Relaxed surfaces of GaMg8Zn3Se12 (Cm)

Miller indices refer to the conventional cell with roughly a = 24.9 Å, b = 8.3 Å, c = 11.7 Å, beta = 90.0°. A slab's termination, or an adsorbate's site, needn't be the most stable one. Unless it was free, the lattice is the bulk crystal's, which may come from another functional.

A (100) slab (2 Ga, 16 Mg, 24 Se and 6 Zn atoms), relaxed in r2SCAN with the first 19 atoms held:
48
Lattice="8.31 0 0 0 11.7413 0 0 0 26.103" pbc="T T F"
Se 4.155 1.361 11.42
Mg 2.092 2.858 11.401
Mg 6.218 2.858 11.401
Se 0 7.2 11.441
Mg 2.058 8.732 11.445
Mg 6.252 8.732 11.445
Se 0 1.399 11.488
Se 4.155 7.136 11.453
Se 2.108 4.437 13.496
Se 6.202 4.437 13.496
Ga 4.155 5.794 13.497
Zn 0 5.88 13.5
Se 2.004 10.249 13.478
Se 6.306 10.249 13.478
Mg 4.155 11.644 13.536
Zn 0 0.023 13.577
Se 4.155 7.143 15.517
Mg 2.056 8.74 15.525
Mg 6.254 8.74 15.525
Se 0 1.253 7.132
Se 0 7.192 7.104
Se 4.155 1.124 7.179
Se 4.155 7.053 7.225
Mg 2.107 2.445 7.661
Mg 6.203 2.445 7.661
Mg 2.099 8.381 7.677
Mg 6.211 8.381 7.677
Mg 0 5.809 9.243
Se 2.128 4.356 9.315
Se 6.182 4.356 9.315
Zn 4.155 5.768 9.283
Mg 0 11.689 9.33
Zn 4.155 11.723 9.337
Se 2.145 10.241 9.371
Se 6.165 10.241 9.371
Se 0 1.406 15.519
Se 0 7.216 15.474
Se 4.155 1.304 15.657
Mg 2.095 2.806 15.725
Mg 6.215 2.806 15.725
Zn 4.155 5.304 17.181
Zn 4.155 11.006 17.196
Mg 0 5.472 17.294
Se 2.068 10.044 17.651
Se 6.242 10.044 17.651
Se 2.134 4.281 17.811
Se 6.176 4.281 17.811
Ga 0 0.046 18.136

A (100) slab (2 Ga, 16 Mg, 24 Se and 6 Zn atoms), relaxed in r2SCAN with the first 16 atoms held:
48
Lattice="8.31 0 0 0 11.7413 0 0 0 24.8448" pbc="T T F"
Mg 4.155 5.76 11.342
Se 2.054 4.285 11.406
Se 6.256 4.285 11.406
Zn 0 5.621 11.401
Mg 4.155 11.619 11.447
Se 2.031 10.175 11.464
Se 6.279 10.175 11.464
Zn 0 11.637 11.468
Se 0 1.308 13.501
Mg 2.063 2.805 13.482
Mg 6.247 2.805 13.482
Se 0 7.083 13.534
Se 4.155 7.147 13.523
Mg 2.097 8.679 13.526
Mg 6.213 8.679 13.526
Se 4.155 1.347 13.569
Se 2.164 4.291 7.137
Se 6.146 4.291 7.137
Se 2.126 10.246 7.072
Se 6.184 10.246 7.072
Mg 0 5.416 7.698
Zn 4.155 11.255 7.724
Zn 4.155 5.415 7.801
Ga 0 10.739 8.392
Mg 2.078 2.811 9.199
Mg 6.232 2.811 9.199
Mg 1.995 8.798 9.205
Mg 6.315 8.798 9.205
Se 4.155 7.305 9.319
Se 4.155 1.327 9.358
Se 0 1.333 9.454
Se 0 7.162 9.517
Se 2.118 4.368 15.579
Se 6.192 4.368 15.579
Ga 0 5.697 15.574
Zn 4.155 5.836 15.603
Se 2.141 10.196 15.617
Se 6.169 10.196 15.617
Zn 4.155 11.689 15.627
Mg 0 11.641 15.669
Mg 2.137 8.269 17.213
Mg 6.173 8.269 17.213
Mg 2.096 2.453 17.262
Mg 6.214 2.453 17.262
Se 0 7.001 17.649
Se 4.155 1.153 17.758
Se 0 1.269 17.833
Se 4.155 6.941 17.786

A (312) slab (6 Ga, 48 Mg, 72 Se and 18 Zn atoms), relaxed in r2SCAN with the first 48 atoms held:
144
Lattice="17.6727 0 0 -5.9294 16.6185 0 0 0 24.8647" pbc="T T F"
Zn 14.608 2.003 11.312
Se 3.512 2.801 11.329
Se 13.164 12.373 11.309
Mg 10.773 0.66 11.396
Se 16.966 1.385 11.389
Mg 0.973 3.37 11.448
Se 7.312 4.136 11.438
Zn 4.927 4.782 11.395
Mg 8.765 6.228 11.369
Se 15.105 6.886 11.38
Se 1.407 8.341 11.427
Mg -1.064 8.964 11.438
Se 5.254 9.698 11.438
Zn 2.857 10.38 11.449
Se 9.305 11.097 11.401
Mg 6.807 11.72 11.356
Zn 10.694 13.124 11.4
Se -0.49 13.879 11.408
Mg -2.956 14.503 11.393
Se 7.301 16.597 11.397
Se 11.313 5.505 11.51
Zn 12.769 7.605 11.48
Se 3.317 15.235 11.453
Zn 0.923 15.955 11.528
Ga 2.311 1.752 13.424
Se 14.077 3.412 13.415
Se 4.347 6.146 13.4
Mg 5.823 8.23 13.446
Se 12.189 8.941 13.44
Se 10.3 14.456 13.439
Mg 0.023 -0.001 13.466
Se 6.326 0.645 13.465
Mg 7.768 2.69 13.487
Ga 11.737 4.117 13.492
Se 0.408 4.798 13.549
Mg 15.641 5.532 13.492
Mg 1.883 6.901 13.5
Se 8.3 7.532 13.535
Mg 9.7 9.673 13.49
Mg 13.729 11.002 13.489
Se 2.363 11.727 13.466
Mg -0.106 12.441 13.496
Se 6.313 13.094 13.494
Mg 3.86 13.79 13.484
Mg 7.837 15.16 13.456
Se -3.453 15.745 13.529
Se 10.35 2.091 13.554
Se -1.501 10.291 13.556
Se -0.469 1.34 7.108
Se 3.318 2.721 7.103
Se 15.203 6.862 7.091
Se 1.288 8.249 7.149
Se 9.224 10.942 7.066
Se -0.61 13.702 7.1
Se 3.434 15.138 7.109
Se 7.228 16.505 7.101
Se 7.314 4.111 7.157
Se 11.062 5.596 7.295
Se 5.43 9.544 7.341
Se -4.361 12.261 7.283
Zn 10.887 0.239 7.738
Mg 14.786 1.714 7.651
Mg 12.832 7.315 7.686
Zn -0.993 8.589 7.741
Mg 2.936 10.022 7.75
Mg 10.838 12.76 7.705
Mg 1.023 15.556 7.67
Zn 1.058 3.048 7.762
Mg 4.921 4.515 7.756
Zn 8.755 5.841 7.794
Zn 7.005 11.362 7.791
Zn -2.819 14.114 7.823
Mg 3.89 1.374 9.235
Mg 15.661 5.514 9.248
Mg 17.584 0.031 9.278
Se 10.244 2.007 9.259
Mg 7.765 2.731 9.301
Se 14.139 3.454 9.345
Mg 11.676 4.119 9.305
Se 0.451 4.796 9.316
Mg 1.824 6.956 9.308
Se 8.14 7.677 9.319
Mg 9.723 9.758 9.272
Se -1.651 10.362 9.3
Ga 13.664 11.065 9.345
Mg -0.098 12.502 9.306
Se 6.292 13.092 9.251
Mg 3.815 13.9 9.318
Mg 7.755 15.229 9.252
Se -3.543 15.866 9.267
Se 6.334 0.623 9.393
Se 4.39 6.365 9.437
Ga 5.755 8.371 9.418
Se 12.238 9.052 9.429
Se 2.368 11.755 9.428
Se 10.229 14.494 9.374
Se 11.217 5.514 15.406
Se 7.342 4.165 15.536
Se -2.467 6.969 15.516
Se 1.36 8.348 15.524
Se 5.37 9.711 15.45
Se 9.164 11.06 15.534
Se 13.234 12.351 15.535
Se 7.232 16.56 15.534
Se 17.14 1.449 15.557
Se 3.25 2.805 15.556
Mg 4.842 4.826 15.623
Zn 8.743 6.18 15.616
Se -0.613 13.791 15.584
Zn -3.045 14.347 15.629
Se 3.449 15.183 15.56
Mg 0.984 15.859 15.56
Zn 10.747 0.52 15.742
Mg 14.64 2.017 15.702
Mg 12.767 7.708 15.676
Zn -1.052 9.036 15.732
Mg 2.902 10.455 15.721
Zn 6.744 11.793 15.659
Mg 10.804 13.062 15.66
Zn 0.871 3.525 15.75
Mg 4.007 0.852 16.998
Mg 7.942 2.329 17.201
Mg 11.81 3.758 17.197
Mg 5.994 7.97 17.184
Mg 9.895 9.304 17.235
Mg 7.816 14.713 17.233
Mg 11.849 16.215 17.2
Mg 15.775 5.257 17.274
Mg 1.99 6.622 17.251
Mg 0.029 11.99 17.316
Se 6.351 0.53 17.704
Se 10.331 1.855 17.724
Se 4.386 6.156 17.728
Se 8.373 7.353 17.674
Se -1.579 10.135 17.742
Se 6.253 12.873 17.694
Se 10.236 14.42 17.722
Se -3.459 15.642 17.652
Se 14.188 3.408 17.762
Se 0.468 4.713 17.807
Se 12.245 8.875 17.777
Se 2.441 11.74 17.778
Ga 13.641 11.201 18.16
Ga 3.805 14.013 18.212

A (31-2) slab (6 Ga, 48 Mg, 72 Se and 18 Zn atoms), relaxed in r2SCAN with the first 48 atoms held:
144
Lattice="17.6022 0 0 5.8825 16.6352 0 0 0 24.9668" pbc="T T F"
Zn 4.784 7.631 11.345
Se 7.269 8.349 11.321
Mg 6.843 0.602 11.446
Se 9.335 1.349 11.397
Zn 2.915 2.082 11.395
Mg 16.584 3.497 11.422
Se 1.486 4.08 11.427
Se 15.126 5.531 11.414
Mg 8.818 6.219 11.407
Se 11.281 6.829 11.445
Mg 18.516 8.999 11.424
Se 3.416 9.662 11.424
Se 17.014 11.065 11.399
Se 13.186 12.299 11.439
Se 9.24 13.849 11.401
Mg 20.519 14.544 11.442
Zn 16.67 15.947 11.414
Se 19.051 16.628 11.405
Se 5.299 2.709 11.475
Zn 12.83 4.849 11.466
Zn 14.631 10.339 11.483
Mg 10.727 11.751 11.486
Zn 6.907 13.132 11.495
Se 5.447 15.228 11.529
Ga 13.93 14.719 12.165
Se 4.395 6.31 13.357
Se 16.174 14.587 13.443
Se 2.313 0.664 13.469
Mg 13.662 1.345 13.509
Mg 9.781 2.766 13.493
Se 12.262 3.477 13.48
Se 8.332 4.888 13.524
Mg 19.558 5.555 13.464
Mg 15.624 6.885 13.459
Mg 11.74 8.318 13.481
Se 14.197 8.996 13.512
Mg 7.828 9.712 13.507
Se 6.322 11.788 13.453
Mg 17.542 12.434 13.489
Se 20.026 13.161 13.528
Mg 9.757 15.175 13.545
Ga 23.468 16.61 13.516
Se 16.2 2.003 13.579
Mg 5.835 4.156 13.583
Se 18.079 7.64 13.567
Se 10.265 10.412 13.599
Mg 21.457 11.029 13.553
Se 12.146 15.969 13.646
Se 15.183 5.265 6.81
Se 13.278 0.015 7.115
Se 9.252 1.476 7.108
Se 5.445 2.833 7.136
Se 19.015 4.206 7.141
Se 21.037 9.809 7.105
Se 9.379 13.796 7.113
Se 11.255 7.038 7.171
Se 17.256 11.182 7.16
Se 13.191 12.391 7.199
Se 22.96 15.23 7.24
Se 7.475 8.465 7.334
Ga 15.831 7.715 7.357
Mg 16.732 16.254 7.647
Zn 6.98 1.105 7.719
Mg 3.045 2.4 7.689
Mg 4.988 7.976 7.728
Mg 14.854 10.519 7.731
Mg 6.996 13.4 7.673
Zn 16.759 3.799 7.759
Mg 12.891 5.206 7.781
Zn 18.759 9.439 7.802
Zn 10.927 12.117 7.768
Zn 20.653 14.949 7.79
Zn 9.047 6.644 7.868
Mg 13.671 1.374 9.246
Se 17.981 7.669 9.229
Mg 9.803 15.201 9.215
Se 12.225 15.964 9.207
Se 16.138 2.075 9.344
Mg 9.769 2.752 9.262
Mg 5.818 4.085 9.325
Se 8.283 4.879 9.295
Mg 19.438 5.565 9.258
Mg 21.483 11.026 9.276
Mg 17.613 12.463 9.294
Se 20.111 13.18 9.346
Mg 13.677 13.789 9.321
Mg 5.88 16.629 9.3
Se 2.45 0.665 9.423
Se 4.357 6.218 9.386
Mg 11.809 8.27 9.355
Ga 7.843 9.687 9.363
Se 10.179 10.357 9.364
Se 16.167 14.561 9.402
Se 12.223 3.475 9.466
Se 14.243 8.871 9.537
Se 6.412 11.689 9.473
Se 18.983 4.098 15.534
Se 11.117 6.866 15.516
Se 7.319 8.241 15.516
Se 13.116 12.399 15.506
Se 22.91 15.242 15.452
Se 9.136 1.399 15.563
Se 15.171 5.431 15.617
Zn 18.528 9.014 15.571
Se 20.915 9.612 15.623
Mg 14.626 10.424 15.619
Se 17.138 11.032 15.62
Mg 6.87 13.109 15.632
Se 9.332 13.727 15.617
Zn 20.449 14.508 15.564
Mg 16.527 15.963 15.623
Se 19.071 16.554 15.569
Zn 6.684 0.747 15.679
Mg 2.965 2.045 15.702
Se 5.362 2.808 15.662
Zn 16.679 3.346 15.726
Mg 12.58 4.791 15.688
Zn 8.675 6.134 15.668
Mg 4.863 7.479 15.668
Zn 10.838 11.699 15.74
Ga 15.748 7.225 17.048
Mg 13.731 14.218 17.076
Mg 17.675 0.34 17.236
Mg 11.758 8.553 17.221
Mg 7.967 9.968 17.244
Mg 21.594 11.421 17.249
Mg 17.757 12.915 17.207
Mg 9.977 15.564 17.246
Mg 13.741 1.7 17.27
Mg 9.713 3.18 17.281
Mg 19.632 5.825 17.255
Se 8.218 5.089 17.742
Se 17.945 7.72 17.662
Se 14.257 8.866 17.747
Se 20.164 13.414 17.706
Se 2.433 0.705 17.795
Se 16.141 2.223 17.782
Se 12.153 3.511 17.822
Se 4.346 6.296 17.799
Se 10.337 10.491 17.821
Se 6.378 11.834 17.762
Se 16.109 14.657 17.756
Se 12.315 16.15 17.78
Ga 5.772 3.977 18.275
